Relaxed structures: Zn0.25Cd0.75S/GaAs on Ge(110)

Each layer is strained to the substrate's lattice, and an alloy is one quasirandom cell.

A superlattice of the two layers (As32Cd24Ga32S32Zn8), relaxed in r2SCAN:
128
Lattice="7.9903 0 0 0 11.3 0 0 0 32.4756" pbc="T T T"
S 6.106 9.872 0.945
Cd 0.017 5.566 0.986
Cd 3.983 5.57 1.006
Zn 0.031 11.266 1.009
Cd 3.957 11.267 0.989
S 2.001 3.973 1.066
S 5.995 3.998 1.092
S 1.883 9.763 1.095
S 0 1.325 2.952
Zn 1.976 2.623 2.995
Zn 6.015 2.632 3.011
Zn 1.97 8.363 3.021
Cd 6.001 8.362 2.987
S 3.997 1.426 3.062
S 0.11 6.984 3.077
S 3.873 7.019 3.082
S 1.983 3.902 4.957
S 6.004 3.933 4.964
S 1.987 9.64 4.974
Cd 0.014 5.47 5.077
Cd 3.977 5.46 5.071
S 5.997 9.736 5.085
Cd 0.027 11.224 5.069
Cd 3.962 11.195 5.056
S 3.991 1.195 7.196
Cd 1.975 2.677 7.173
Cd 6.031 2.66 7.177
S 0.004 6.811 7.205
S 3.992 6.847 7.194
Cd 1.98 8.389 7.192
Cd 6.011 8.369 7.196
S 0.022 1.097 7.311
Cd 0.017 5.481 9.345
Cd 3.98 5.491 9.321
S 6.106 9.84 9.251
Zn 0.025 11.178 9.308
Cd 3.963 11.181 9.337
S 2.001 3.941 9.355
S 5.991 3.973 9.351
S 1.88 9.733 9.365
S 7.989 1.321 11.176
S 3.998 1.417 11.339
Zn 1.975 2.62 11.264
Zn 6.015 2.637 11.255
S 3.87 7.024 11.32
Zn 1.969 8.379 11.278
Cd 6.001 8.374 11.288
S 0.11 6.987 11.357
S 1.983 3.895 13.215
S 5.999 3.949 13.187
S 1.993 9.655 13.221
Cd 3.968 5.453 13.312
Cd 0.022 11.223 13.299
Cd 0.019 5.461 13.366
S 5.991 9.743 13.384
Cd 3.964 11.214 13.37
S 0.002 1.227 15.503
S 3.992 1.24 15.542
Cd 1.994 2.812 15.514
Cd 5.996 2.815 15.472
S 3.989 6.833 15.477
S 0.005 6.852 15.505
Cd 2.003 8.45 15.462
Cd 5.986 8.425 15.537
As 5.993 4.372 17.535
As 1.999 10.012 17.526
Ga 0.001 0.085 17.553
Ga 3.993 0.088 17.569
As 1.997 4.38 17.555
Ga 3.996 5.742 17.553
Ga 7.989 5.743 17.565
As 5.991 10.021 17.56
As 0.001 1.578 19.496
As 3.994 1.58 19.504
Ga 1.997 2.99 19.544
Ga 5.993 2.989 19.533
As 3.997 7.233 19.497
As 7.988 7.234 19.502
Ga 1.997 8.641 19.533
Ga 5.993 8.645 19.551
Ga 0.001 0.157 21.502
Ga 3.995 0.157 21.5
As 1.997 4.394 21.54
As 5.993 4.392 21.535
Ga 0 5.805 21.498
Ga 3.995 5.806 21.499
As 1.998 10.044 21.534
As 5.993 10.048 21.543
As 0.001 1.567 23.509
As 3.995 1.57 23.498
Ga 1.997 2.98 23.535
Ga 5.994 2.979 23.535
As 0 7.219 23.497
As 3.996 7.219 23.504
Ga 1.998 8.632 23.533
Ga 5.994 8.632 23.532
Ga 0.002 0.158 25.513
Ga 3.994 0.158 25.49
As 1.998 4.393 25.53
As 5.994 4.392 25.533
Ga 0.001 5.803 25.489
Ga 3.996 5.803 25.5
As 2 10.041 25.536
As 5.993 10.046 25.523
As 0.003 1.58 27.51
As 3.995 1.578 27.477
Ga 2.001 2.993 27.541
Ga 5.992 2.99 27.547
As 0.001 7.215 27.479
As 3.998 7.204 27.502
Ga 2.001 8.621 27.538
Ga 5.992 8.621 27.511
Ga 0.003 0.162 29.498
Ga 3.997 0.16 29.454
Ga 0 5.819 29.475
Ga 4 5.824 29.523
As 1.999 10.05 29.534
As 5.996 10.055 29.49
As 1.995 4.406 29.554
As 6.002 4.395 29.57
As 3.997 1.541 31.433
Ga 6.015 8.606 31.447
Ga 1.982 2.871 31.468
Ga 6.023 2.866 31.501
As 4.005 7.239 31.508
As 7.989 7.2 31.464
Ga 1.983 8.589 31.503
As 0.014 1.452 31.553
